Relaxed structures: amorphous Nb43Zr41Al9Ta7 oxide

A learned potential made each cell by melting and quenching, and DFT then relaxed it at 0 K.

A cell of the glass, with its volume free (Al3Nb13O68Ta2Zr13), relaxed in r2SCAN+rVV10:
99
Lattice="10.8294 0 0 0 10.8294 0 0 0 10.8294" pbc="T T T"
O 9.942 4.928 0.02
Nb 4.677 7.314 0.046
Zr 1.363 0.773 0.083
O 10.034 7.965 0.147
O 7.731 0.378 0.202
Nb 8.875 9.75 0.199
O 5.7 2.315 0.655
O 2.02 9.794 0.725
O 0.066 2.166 0.843
O 1.663 4.429 1.137
Ta 8.953 6.579 1.084
Zr 1.068 8.039 1.055
O 5.964 6.303 1.256
O 7.876 8.39 1.294
O 5.045 8.773 1.376
O 7.978 4.588 1.528
O 2.97 7.17 1.514
Nb 9.451 3.131 1.56
O 3.482 0.771 1.742
Nb 3.113 5.28 1.782
O 10.041 10.207 1.791
O 4.605 4.072 2.093
O 10.779 6.604 2.062
Al 6.366 4.731 2.198
Nb 4.769 1.906 2.415
Zr 3.447 9.654 2.507
O 8.854 1.717 2.715
Zr 6.363 7.707 2.729
O 10.208 4.138 2.888
O 8.429 6.711 2.977
O 1.743 8.696 2.953
O 5.865 0.637 3.118
O 1.234 0.461 3.282
O 6.364 3.191 3.374
Nb 10.22 0.209 3.473
O 6.003 5.772 3.616
O 3.005 5.339 3.747
O 4.539 8.165 3.796
O 3.717 2.415 4.008
Zr 10.194 5.922 3.955
Zr 7.375 1.675 4.409
O 10.394 9.265 4.372
Zr 4.776 4.34 4.503
O 3.188 10.318 4.486
O 0.956 6.947 4.649
O 6.773 8.574 4.557
O 8.537 10.818 4.606
O 0.008 1.807 4.763
Zr 1.623 8.929 4.958
Zr 2.09 1.311 5.125
O 8.557 2.935 5.366
Zr 8.635 8.788 5.454
O 0.086 4.727 5.584
O 9.262 6.79 5.612
Ta 5.107 7.999 5.648
Zr 2.157 5.768 5.87
O 3.021 7.729 5.942
O 6.297 0.875 5.974
O 5.13 6.174 5.959
O 3.433 4.236 6.092
O 1.152 10.591 6.131
O 5.865 3.692 6.158
Nb 10.17 2.772 6.349
O 1.351 2.569 6.749
O 3.504 1.295 6.939
Al 10.055 5.807 6.944
O 6.886 8.052 6.866
O 4.719 9.428 6.908
O 9.352 9.343 7.142
Nb 5.088 0.388 7.223
O 0.88 6.263 7.431
O 9.809 1.365 7.467
Nb 5.082 4.668 7.521
O 9.536 4.19 7.678
O 3.453 6.043 7.905
Zr 0.016 10.423 7.934
O 1.276 8.79 8.092
O 6.587 5.612 8.252
O 9.073 6.519 8.261
Nb 2.417 2.568 8.541
O 4.16 3.381 8.541
Nb 2.172 7.271 8.639
Nb 7.49 7.538 8.56
O 1.474 0.827 8.833
O 6.781 3.217 8.797
O 5.814 0.626 8.932
O 1.293 3.942 9.084
Zr 8.299 4.584 9.265
O 8.102 9.088 9.42
O 5.799 7.741 9.486
O 3.291 8.205 9.836
O 10.421 10.486 10.029
Nb 6.795 1.852 10.116
O 1.282 6.573 10.217
O 7.855 6.331 10.347
O 2.744 2.117 10.375
O 8.46 2.826 10.529
Al 0.822 4.876 10.469
O 3.962 5.559 10.776

A cell of the glass, with its volume free (Al3Nb13O66Ta2Zr12), relaxed in r2SCAN+rVV10:
96
Lattice="10.827 0 0 0 10.827 0 0 0 10.827" pbc="T T T"
O 8.137 9.63 0.045
Nb 3.353 0.182 0.229
Zr 0.956 5.918 0.421
O 2.072 1.463 0.503
O 0.876 3.705 0.562
O 3.567 3.449 0.737
O 10.5 9.791 0.653
O 4.973 5.705 0.78
O 8.205 6.955 0.887
Zr 6.307 9.939 0.933
Al 9.17 0.118 0.993
O 6.202 3.39 1.434
O 2.289 9.839 1.529
O 10.596 7.555 1.694
O 5.995 8.082 1.745
O 10.43 1.224 1.783
O 2.331 6.071 1.822
O 8.577 3.121 1.918
O 10.228 5.152 1.861
Ta 10.528 3.064 1.992
Nb 4.556 4.359 2.024
O 4.49 10.486 2.068
O 7.787 10.778 2.192
Nb 0.525 9.287 2.303
Nb 8.974 6.466 2.587
O 7.421 5.435 2.895
Al 7.181 3.612 3.018
O 4.803 5.96 3.357
O 8.168 8.031 3.413
O 1.799 8.23 3.357
Nb 3.313 9.724 3.353
O 3.138 4.152 3.459
O 10.029 9.676 3.465
O 0.239 3.32 3.732
O 5.516 3.365 3.705
Zr 2.781 6.391 3.74
Zr 6.108 7.49 3.737
O 1.681 10.689 3.881
O 9.018 1.064 4.091
O 4.108 8.188 4.113
Nb 8.207 10.215 4.114
O 6.314 9.631 4.251
O 9.632 5.831 4.47
O 7.881 3.509 4.711
O 3.988 0.057 4.852
Al 0.146 4.658 4.9
O 1.519 5.66 5.056
Zr 4.07 3.521 5.159
O 6.917 6.439 5.389
Nb 1.807 0.638 5.688
O 7.277 0.558 5.721
O 2.515 2.35 5.724
Nb 8.154 5.142 5.727
Zr 9.11 2.048 5.804
O 8.772 9.242 5.76
O 0.06 0.998 6.012
Nb 5.564 10.656 5.972
O 10.014 3.849 6.142
O 4.01 5.129 6.291
O 5.112 2.062 6.48
O 0.637 8.344 6.63
O 5.463 8.872 6.577
Nb 9.708 8.135 6.885
O 9.314 6.27 7.119
O 2.335 10.396 7.083
O 7.628 4.472 7.395
O 8.968 1.49 7.738
O 5.158 0.004 7.949
O 2.885 7.674 8.012
Zr 3.553 5.71 8.17
Nb 4.925 1.928 8.377
Zr 4.597 8.743 8.438
O 9.879 8.871 8.571
Zr 1.308 9.113 8.595
O 3.904 3.63 8.652
O 5.119 6.68 8.85
O 0.889 2.773 8.891
Ta 8.595 5.388 8.907
O 0.351 0.15 9.092
Nb 10.154 1.669 9.102
O 6.481 2.392 9.179
O 7.891 7.182 9.219
O 3.294 1.424 9.327
O 9.188 3.606 9.573
O 2.213 5.156 9.715
O 3.067 9.686 9.692
O 10.065 6.037 9.949
Nb 2.38 3.104 10.051
O 0.924 7.846 10.138
O 5.675 8.796 10.14
O 7.164 4.958 10.159
Zr 9.519 8.105 10.514
O 8.859 1.344 10.566
Zr 6.293 6.875 10.73
O 5.223 0.607 10.783
Zr 7.555 3.031 10.759

A cell of the glass, with its volume free (Al2Nb14O69Ta2Zr13), relaxed in r2SCAN+rVV10:
100
Lattice="11.0438 0 0 0 11.0438 0 0 0 11.0438" pbc="T T T"
O 7.008 9.977 0.024
Nb 4.014 1.239 0.077
O 6.146 4.855 0.123
Ta 7.561 6.291 0.059
O 3.788 8.919 0.244
Zr 0.078 5.105 0.29
O 1.72 3.863 0.454
O 6.06 7.475 0.47
Zr 3.656 4.546 0.586
O 8.64 7.862 0.654
O 4.872 2.702 1.083
O 8.055 2.949 1.143
O 2.757 6.337 1.087
Nb 5.387 9.08 1.061
Nb 8.579 9.959 1.251
O 4.849 0.034 1.464
O 10.977 6.597 1.587
Nb 10.209 2.159 1.779
O 8.926 0.616 1.902
O 7.767 5.78 1.951
Zr 6.499 3.854 2.068
O 10.514 4.06 2.116
O 0.732 1.5 2.394
Zr 9.392 7.13 2.519
O 7.029 9.579 2.457
O 4.487 4.806 2.575
O 9.739 9.195 2.666
O 4.846 8.403 2.819
Al 4.984 0.869 2.997
O 3.354 1.525 3.029
O 6.309 1.99 3.18
O 9.565 2.434 3.607
O 1.443 4.923 3.669
O 7.212 4.241 4.017
Nb 3.22 5.258 4.009
O 7.927 7.79 4.011
Nb 6.222 8.669 4.069
O 1.109 10.589 4.115
Nb 1.921 1.183 4.165
O 9.461 5.807 4.236
Zr 10.669 4.13 4.273
O 5.271 10.674 4.272
Zr 7.849 1.818 4.492
O 5.879 6.686 4.54
Zr 10.145 10.278 4.615
O 8.259 10.954 4.592
Nb 7.528 5.921 4.896
O 0.865 2.528 5.009
O 3.187 6.811 4.975
O 3.45 3.946 5.261
O 3.196 0.902 5.621
O 10.167 8.655 5.67
O 9.159 3.142 5.78
O 5.889 8.939 5.981
O 10.465 0.543 6.124
Nb 4.514 10.646 6.111
O 6.865 2.017 6.265
O 0.05 4.553 6.432
O 8.043 7.329 6.517
O 7.195 5.008 6.588
O 3.289 9.37 6.558
Zr 10.947 2.209 7.008
Al 3.134 3.781 6.998
Zr 2.926 7.404 6.967
O 0.892 7.379 7.136
Nb 7.77 3.327 7.168
O 5.014 6.625 7.43
Nb 9.724 8.228 7.437
O 5.59 0.171 7.451
O 2.442 5.373 7.495
O 1.903 2.694 7.665
O 4.708 3.719 7.69
Nb 6.5 7.797 7.681
Nb 0.498 5.605 7.904
O 8.171 9.233 8.145
O 9.36 2.857 8.216
O 9.833 6.528 8.218
O 10.836 9.426 8.494
O 0.342 1.055 8.814
Zr 5.412 5.066 8.857
O 3.076 7.895 8.897
O 5.706 8.934 8.852
O 7.071 3.7 8.953
Zr 6.819 10.692 9.064
O 0.354 4.208 9.23
O 7.041 6.534 9.156
O 7.955 1.122 9.67
Zr 1.504 2.563 9.76
O 5.087 0.542 9.911
Ta 0.451 10.44 9.919
O 3.88 5.659 9.983
O 0.974 6.463 9.971
O 3.504 2.857 10.086
Zr 8.513 2.931 10.206
Nb 2.499 7.49 10.598
O 2.115 0.692 10.693
O 9.093 5.1 10.668
O 1.305 9.025 10.783
O 10.48 2.524 10.935
O 9.978 10.432 10.951

A cell of the glass, with its volume free (Al3Nb13O68Ta2Zr13), relaxed in r2SCAN+rVV10:
99
Lattice="10.8754 0 0 0 10.8754 0 0 0 10.8754" pbc="T T T"
Nb 8.033 2.897 0
O 2.78 7.703 0.154
O 6.476 1.826 0.55
O 1.972 5.158 0.66
O 6.429 10.037 0.716
Nb 10.516 10.53 0.685
O 10.115 8.416 0.894
Nb 6.736 5.748 1.007
O 1.435 10.04 0.964
Zr 4.794 2.909 1.072
O 9.124 2.224 1.277
O 4.857 5.248 1.519
O 10.82 4.26 1.6
O 2.815 2.787 1.671
O 6.98 3.879 1.694
Ta 2.51 8.635 1.69
O 8.375 6.158 1.948
Zr 10.444 6.497 1.918
O 4.079 9.621 2.039
O 10.05 0.191 2.39
O 6.016 7.502 2.439
Nb 5.975 9.472 2.366
Nb 1.812 4.049 2.493
O 0.956 8.036 2.721
O 3.355 7.252 2.865
O 5.24 2.236 2.972
Zr 9.836 2.492 3.182
O 7.783 9.184 3.234
O 0.959 5.698 3.453
Nb 4.511 5.998 3.537
O 3.331 4.556 3.622
O 8.008 1.536 3.728
O 0.958 2.855 3.702
Zr 6.958 3.31 3.804
O 6.441 5.412 3.813
O 9.752 7.083 3.798
O 8.841 4.007 3.899
Zr 7.746 7.127 3.87
O 5.536 10.597 3.936
O 2.743 1.087 4.31
Zr 9.082 10.515 4.291
Nb 4.542 1.229 4.514
Nb 0.775 7.201 4.633
O 10.381 1.199 4.835
O 10.556 9.304 5.006
Al 1.222 1.576 5.192
O 5.305 3.071 5.197
O 4.524 6.602 5.275
O 2.078 8.288 5.381
O 7.39 7.749 5.648
O 2.051 5.772 6.034
O 8.023 10.455 5.997
O 10.656 7.094 6.275
O 4.545 0.975 6.413
O 1.346 2.919 6.428
O 1.5 0.244 6.545
O 4.562 9.241 6.452
O 7.346 2.453 6.626
Zr 3.562 7.383 6.858
Zr 0.432 9.272 6.879
Zr 6.603 9.058 6.98
Nb 5.699 3.158 7.136
Nb 2 4.434 7.324
Zr 8.47 0.992 7.536
O 3.678 3.585 7.582
Nb 3.462 10.537 7.561
O 9.949 2.357 7.72
O 6.189 4.837 7.727
Al 10.182 6.409 7.792
O 5.506 7.34 7.788
O 2.311 8.947 7.808
O 10.222 10.657 7.863
O 8.618 5.851 8.196
O 6.874 10.668 8.227
Zr 0.619 1.427 8.347
O 0.466 5.228 8.349
O 2.736 1.199 8.497
O 3.086 6.063 8.451
O 7.722 8.197 8.507
O 10.479 8.006 8.586
O 5.394 2.136 8.678
Ta 6.887 6.368 8.792
O 4.466 10.17 9.028
Al 3.598 2.558 9.274
O 1.672 3.342 9.302
O 7.933 1.64 9.485
Zr 5.952 0.488 9.948
Nb 9.219 8.141 10.029
O 9.756 3.591 10.085
O 4.157 3.968 10.238
O 0.165 0.939 10.329
Nb 0.378 4.541 10.346
O 7.219 4.675 10.296
O 5.541 6.518 10.336
O 9.056 9.977 10.282
Zr 3.617 5.907 10.392
O 10.415 6.244 10.626
O 7.773 7.07 10.639
O 4.164 1.455 10.681

A cell of the glass, with its volume free (Al3Nb13O66Ta2Zr12), relaxed in r2SCAN+rVV10:
96
Lattice="10.4508 0 0 0 10.4508 0 0 0 10.4508" pbc="T T T"
Zr 0.264 1.869 0.047
O 1.308 7.933 0.031
Nb 0.9 6.018 0.123
Zr 2.923 9.436 0.116
O 10.384 4.056 0.266
Nb 5.8 7.989 0.788
O 9.525 6.224 0.876
O 8.644 2.364 1.008
Nb 8.601 4.25 0.999
O 4.512 2.287 1.139
O 2.127 5.382 1.243
O 4.833 9.61 1.187
O 1.787 2.48 1.251
O 7.034 6.494 1.328
O 6.46 4.052 1.419
O 7.4 9.001 1.496
O 10.029 8.846 1.581
Nb 3.212 3.703 1.697
Nb 8.352 0.337 1.908
O 10.384 0.862 1.897
O 2.49 10.293 2.123
Zr 8.631 7.472 2.214
O 6.675 0.967 2.265
O 4.94 7.14 2.323
Zr 4.569 0.751 2.592
O 2.481 7.625 2.764
O 8.37 4.794 2.898
Zr 6.147 5.448 3.014
O 4.122 4.564 3.105
Zr 1.094 8.948 3.098
Zr 1.153 1.806 3.247
O 1.611 4.004 3.255
O 3.22 2.206 3.382
O 9.768 2.718 3.471
O 8.81 10.104 3.596
O 10.084 7.434 3.806
O 7.568 7.047 3.969
O 4.475 9.263 3.997
Nb 3.877 7.435 4.127
O 6.457 3.785 4.288
O 0.824 0.04 4.5
Ta 8.432 3.43 4.518
O 5.096 1.062 4.58
O 5.208 6.258 4.647
O 7.513 1.709 4.82
Nb 2.6 3.989 4.837
O 2.621 5.977 5.016
O 1.878 8.291 5.16
Nb 8.959 7.025 5.295
O 1.453 2.526 5.385
O 6.978 9.646 5.399
Zr 8.881 0.332 5.564
O 8.547 5.078 5.563
Nb 5.748 2.507 5.661
Nb 5.241 9.791 5.83
O 4.196 3.54 5.899
O 9.375 2.434 5.991
O 4.34 8.03 6.184
O 9.184 8.725 6.207
O 3.261 0.184 6.368
O 0.068 6.494 6.379
Nb 1.652 9.899 6.372
O 1.754 4.428 6.704
Nb 1.855 6.747 6.686
O 6.968 3.304 6.942
O 0.328 0.637 6.96
O 5.609 1.015 6.951
O 7.549 6.933 7.026
Ta 0.343 2.905 7.249
O 8.142 0.084 7.638
O 3.491 6.066 7.622
O 9.758 4.371 7.737
Zr 7.797 4.904 7.697
O 1.769 8.42 7.652
O 5.902 9.113 7.719
Nb 7.906 8.633 7.982
Zr 5.117 7.189 8.112
Zr 3.097 4.172 8.424
O 5.825 5.292 8.53
Al 5.047 1.066 8.621
O 4.463 2.726 8.579
O 1.621 2.743 8.742
O 9.595 2.09 8.757
O 1.462 5.658 8.878
O 9.388 8.332 9.036
Al 8.188 1.122 9.069
O 3.835 0.028 9.248
O 6.545 1.571 9.503
O 6.824 7.813 9.488
O 7.79 4.28 9.688
O 4.278 7.732 9.951
O 1.134 10.449 10.027
Zr 5.788 3.54 10.071
O 8.93 0.093 10.343
Al 10.335 9.199 10.275
O 3.905 4.438 10.37

A cell of the glass, with its volume free (Al2Nb13O69Ta3Zr13), relaxed in r2SCAN+rVV10:
100
Lattice="10.8876 0 0 0 10.8876 0 0 0 10.8876" pbc="T T T"
O 5.14 4.289 0.022
Zr 8.678 2.947 0.063
O 9.384 7.376 0.149
Nb 2.857 8.6 0.081
O 0.946 8.027 0.226
O 9.769 4.538 0.266
O 3.685 6.952 0.285
O 1.77 2.024 0.353
Zr 6.392 9.622 0.486
O 8.498 9.826 0.842
Nb 10.119 9.03 0.959
O 0.534 10.537 1.256
O 7.221 3.207 1.38
O 9.707 2.008 1.616
O 1.146 5.781 1.632
O 5.984 6.064 1.626
O 6.003 0.352 1.739
O 3.591 3.618 1.795
O 2.84 9.299 1.841
Zr 5.664 4.047 2.164
O 6.378 8.629 2.304
Al 1.901 10.765 2.444
O 3.323 0.97 2.577
O 10.049 8.573 2.81
Nb 6.119 7.08 3.227
Nb 5.151 0.712 3.286
Nb 10.19 2.322 3.31
O 0.627 3.677 3.253
Nb 1.177 5.753 3.441
O 1.029 1.231 3.478
Zr 2.634 2.851 3.457
O 5.034 2.598 3.557
O 4.268 7.191 3.607
O 7.962 7.073 3.913
O 1.671 7.493 3.932
O 8.857 3.466 3.959
O 2.679 4.837 4.025
O 6.402 5.139 3.972
O 10.252 6.113 4.141
O 1.862 10.042 4.121
O 4.52 10.035 4.199
O 9.589 0.655 4.387
Ta 3.212 8.588 4.361
O 6.698 0.841 4.576
Nb 9.469 8.156 4.611
Zr 8.447 5.19 4.879
Nb 0.653 0.11 5.341
O 3.089 2.31 5.391
O 8.051 9.424 5.388
O 5.941 7.773 5.499
O 10.666 9.305 5.459
Nb 8.141 0.804 5.681
O 0.27 2.05 5.732
O 9.206 7.047 6.204
O 3.271 8.357 6.173
O 9.92 4.607 6.423
O 8.2 2.493 6.476
O 3.828 4.895 6.525
O 7.102 4.944 6.532
Zr 5.457 6.082 6.581
O 1.696 10.62 6.763
O 1.294 6.485 6.93
Ta 6.771 8.954 6.866
Nb 3.695 2.841 7.081
Al 10.481 6.169 7.063
O 7.181 0.095 7.249
O 9.681 0.349 7.192
O 1.581 3.977 7.212
Nb 0.03 3.008 7.31
O 5.606 2.756 7.385
O 5.162 9.696 7.661
O 3.713 1.069 7.817
O 6.647 7.281 7.802
Zr 3.09 9.569 7.919
Nb 7.602 3.66 8.019
Ta 2.591 5.739 8.082
O 8.332 8.886 8.175
O 4.533 6.17 8.482
O 0.774 1.857 8.564
O 9.364 3.454 8.646
Zr 5.624 0.97 8.711
O 3.375 3.745 8.806
O 10.073 6.323 8.766
O 2.669 7.818 8.788
Nb 8.914 10.712 8.84
O 7.317 5.213 9.234
Zr 8.258 7.107 9.251
O 7.11 2.437 9.358
O 1.661 5.352 9.649
O 10.296 9.784 9.7
O 2.189 10.215 9.72
O 7.079 10.717 9.726
O 9.526 1.238 10.024
Zr 0.753 0.692 10.24
O 4.666 1.503 10.33
Zr 5.371 6.161 10.404
O 6.758 7.705 10.518
O 4.57 9.44 10.468
Zr 3.467 2.988 10.717
Zr 0.129 6.041 10.754
